Relaxed surfaces of BaBe8As2P4 (Immm)

Miller indices refer to the conventional cell with roughly a = 3.7 Å, b = 3.7 Å, c = 34.1 Å. A slab's termination, or an adsorbate's site, needn't be the most stable one. Unless it was free, the lattice is the bulk crystal's, which may come from another functional.

A (001) slab (4 As, 2 Ba, 16 Be and 8 P atoms), relaxed in r2SCAN+rVV10:
30
Lattice="5.1902 0 0 0.0053 5.1902 0 0 0 32.6775" pbc="T T F"
Ba 0 0 8.279
As 2.595 0 9.934
As 0.003 2.595 9.935
Be 3.849 1.343 11.238
Be 1.347 3.848 11.238
Be 1.32 1.318 11.326
Be 3.875 3.872 11.326
P 0 0 12.53
P 2.598 2.595 12.588
Be 3.914 1.28 13.813
Be 1.281 3.91 13.813
P 2.595 0 15.073
P 0.003 2.595 15.079
Be 1.304 1.299 16.247
Be 3.892 3.891 16.247
Be 3.889 1.296 16.43
Be 1.307 3.894 16.43
P 0 0 17.599
P 2.598 2.595 17.605
Be 1.279 1.315 18.865
Be 3.917 3.875 18.865
P 2.595 0 20.09
P 0.003 2.595 20.148
Be 1.344 1.253 21.44
Be 3.873 1.277 21.351
Be 1.323 3.914 21.351
Be 3.851 3.938 21.44
As 0 0 22.742
As 2.598 2.595 22.743
Ba 0.003 2.595 24.398

A (001) slab (2 As, 1 Ba, 8 Be and 4 P atoms), relaxed in r2SCAN+rVV10 with the first 6 atoms held:
15
Lattice="3.6682 0 0 0 3.6719 0 0 0 30.6417" pbc="T T F"
P 0 0 12.552
Be 1.834 0 13.818
P 1.834 1.836 15.076
Be 0 1.836 16.242
Be 1.834 0 16.435
P 0 0 17.602
Ba 0 0 8.042
As 1.834 1.836 9.932
Be 1.834 0 11.254
Be 0 1.836 11.342
Be 0 1.836 18.881
P 1.834 1.836 20.12
Be 1.834 0 21.384
Be 0 1.836 21.462
As 0 0 22.904
